Relaxed structures from a DFT study of N on O's site next to Sn on Ga's site in Ga2O3 (C2/m); on the O site with 4 Ga at 1.87 to 2.07 Å and the Ga site with 6 O at 1.94 to 2.07 Å

They can include metastable forms, forms that only their symmetry keeps from distorting, and reference structures, such as a clean host or a free molecule. Many lattices were held, and may come from another functional. Learned potentials proposed many of the starting structures, and made any amorphous part.

A supercell with the defect (67 Ga, 1 N, 101 O and 1 Sn atoms), relaxed in r2SCAN:
170
Lattice="-3.3507 -4.5598 -11.2842 -1.3888 -12.1593 5.641 -10.8679 6.0797 -5.6454" pbc="T T T"
Ga -13.52 -1.519 -15.259
Ga -13.523 1.513 -15.262
O -13.042 -4.557 -13.495
O -13.05 -1.521 -13.487
O -13.064 1.502 -13.488
Ga -10.178 -0.004 -12.953
Ga -10.177 -3.04 -12.949
O -9.186 -4.562 -12.658
O -9.183 -1.52 -12.652
Ga -13.401 -6.075 -12.334
Ga -13.401 -3.043 -12.333
Ga -13.416 -0.011 -12.325
O -11.517 -6.076 -11.643
O -5.398 -4.565 -11.619
O -11.515 -3.04 -11.644
O -11.513 -0.012 -11.643
O -13.57 -7.595 -10.928
O -7.449 -6.085 -10.93
O -13.571 -4.557 -10.941
O -7.442 -3.038 -10.925
O -13.574 -1.521 -10.929
Ga -11.669 1.466 -10.251
Ga -11.687 -10.637 -10.241
Ga -11.684 -7.592 -10.237
Ga -5.567 -6.083 -10.229
Ga -11.681 -4.565 -10.238
Ga -5.563 -3.039 -10.23
Ga -11.681 -1.538 -10.244
O -9.776 -7.602 -9.915
O -3.653 -6.084 -9.92
O -9.77 -4.558 -9.923
O -9.773 -1.524 -9.914
O -9.759 1.517 -9.909
Ga -8.779 -9.119 -9.626
Ga -8.785 -6.081 -9.623
Ga -8.776 -3.043 -9.62
Ga -8.769 -0.012 -9.622
O -12.054 -12.152 -9.079
O -12.045 -9.118 -9.086
O -5.915 -7.606 -9.079
O -12.02 -6.079 -9.086
O -5.929 -4.566 -9.079
O -12.037 -3.044 -9.085
O -5.901 -1.514 -9.079
O -12.032 -0.018 -9.078
O -12.01 2.992 -9.058
O -8.302 -12.165 -7.853
O -8.306 -9.124 -7.852
O -8.295 -6.084 -7.855
O -8.286 -3.036 -7.852
O -8.295 -0.001 -7.849
Ga -5.436 -10.645 -7.314
Ga -11.538 -9.124 -7.33
Ga -5.443 -7.61 -7.305
Ga -11.59 -6.067 -7.288
Ga -5.466 -4.575 -7.309
Ga -11.557 -3.041 -7.313
Ga -5.429 -1.51 -7.302
Ga -11.562 -0.007 -7.302
Ga -11.553 3.028 -7.266
O -4.44 -12.163 -7.024
O -10.563 -10.649 -7.015
O -4.44 -9.125 -7.024
O -10.565 -7.601 -7.009
O -4.455 -6.086 -7.015
O -10.547 -4.55 -7.039
O -4.476 -3.058 -7.016
O -10.558 -1.52 -7.023
O -10.559 1.51 -7.012
O -10.566 4.56 -7.028
Ga -8.661 -13.682 -6.688
Ga -8.653 -10.648 -6.697
Ga -8.663 -7.6 -6.698
Ga -8.662 -4.559 -6.702
Ga -2.582 -3.064 -6.706
Ga -8.653 -1.521 -6.692
Ga -8.651 1.51 -6.675
O -6.771 -13.684 -6.009
O -6.769 -10.646 -6.006
O -12.898 -9.182 -6.029
O -6.78 -7.602 -6.006
N -12.945 -6.023 -6.005
O -6.788 -4.565 -5.998
O -6.769 -1.512 -5.998
O -6.768 1.519 -5.994
O -8.825 -12.164 -5.289
O -8.817 -9.135 -5.295
O -8.822 -6.079 -5.3
O -2.702 -4.574 -5.278
O -8.832 -3.03 -5.291
O -2.793 -1.611 -5.269
O -8.829 0.004 -5.287
O -8.834 3.042 -5.281
Ga -6.938 -12.16 -4.605
Ga -6.941 -9.118 -4.604
Sn -13.06 -7.56 -4.639
Ga -6.945 -6.079 -4.607
Ga -6.966 -3.043 -4.597
Ga -6.947 0.007 -4.596
Ga -6.947 3.045 -4.593
O -5.045 -15.212 -4.273
O -5.033 -12.159 -4.283
O -5.044 -9.104 -4.3
O -5.044 -6.078 -4.275
O -5.074 -3.064 -4.258
O -11.159 -1.51 -4.279
O -5.047 0.013 -4.262
O -11.164 1.524 -4.278
O -11.062 -7.609 -4.206
O -11.141 -4.555 -4.241
Ga -4.051 -13.688 -3.994
Ga -4.053 -10.626 -4.01
Ga -10.099 -9.159 -3.954
Ga -4.045 -7.594 -3.979
Ga -10.104 -6.046 -3.959
Ga -4.045 -4.563 -3.98
Ga -10.163 -3.026 -3.977
Ga -4.112 -1.531 -3.958
Ga -10.166 0.007 -3.982
O -7.295 -10.638 -3.44
O -7.319 -7.596 -3.447
O -7.331 -4.567 -3.439
O -7.301 -1.516 -3.44
O -7.31 1.525 -3.436
O -3.611 -13.71 -2.215
O -3.6 -10.583 -2.244
O -9.673 -9.13 -2.179
O -3.582 -7.582 -2.208
O -9.675 -6.073 -2.18
O -3.57 -4.552 -2.208
O -9.683 -3.03 -2.203
O -3.577 -1.526 -2.204
O -3.583 1.519 -2.199
Ga -6.819 -10.636 -1.663
Ga -6.843 -7.587 -1.672
Ga -6.842 -4.555 -1.669
Ga -6.837 -1.519 -1.664
O -5.812 -12.152 -1.372
O -5.851 -9.1 -1.381
O -5.842 -6.07 -1.378
O -11.949 -4.546 -1.352
O -5.841 -3.039 -1.377
Ga -3.887 -12.116 -1.108
Ga -3.943 -9.098 -1.042
Ga -10.048 -7.598 -1.036
Ga -3.931 -6.072 -1.048
Ga -10.045 -4.547 -1.039
Ga -3.935 -3.041 -1.04
Ga -3.927 -0.001 -1.046
O -2.035 -9.068 -0.379
O -8.166 -7.592 -0.351
O -2.035 -6.067 -0.362
O -8.165 -4.553 -0.351
O -2.041 -3.039 -0.353
O -4.137 -10.565 0.351
O -4.099 -7.575 0.353
O -10.227 -6.08 0.361
O -4.095 -4.555 0.352
Ga -2.195 -10.623 0.978
Ga -2.201 -7.596 1.032
Ga -2.206 -4.563 1.045
O -6.442 -9.107 1.387
O -6.43 -6.076 1.374
Ga -5.433 -10.625 1.665
Ga -5.431 -7.596 1.658
O -2.541 -9.121 2.181
O -2.56 -6.081 2.198
O -2.612 -12.101 2.293
Ga -2.079 -12.142 4.043
Ga -2.09 -9.12 3.957
